Relaxed crystal structures

BaTa2O6 (C2/m), relaxed in r2SCAN:
{"group": "C2/m", "cell": {"a": 9.926, "b": 3.901, "c": 7.873, "beta": 112.27}, "sites": [["Ba", "2a", 0, 0, 0], ["Ta", "4i", 0.8271, 0, 0.3902], ["O", "4i", 0.9939, 0, 0.3364], ["O", "4i", 0.6904, 0, 0.1574], ["O", "4i", 0.3029, 0, 0.4394]]}

BaTaNbO6 (P312), relaxed in r2SCAN:
{"group": "P312", "cell": {"a": 5.351, "c": 5.675}, "sites": [["Ba", "1a", 0, 0, 0], ["Ta", "1d", "1/3", "2/3", 0.5], ["Nb", "1f", "2/3", "1/3", 0.5], ["O", "6l", 0.3957, -0.0004, 0.3026]]}
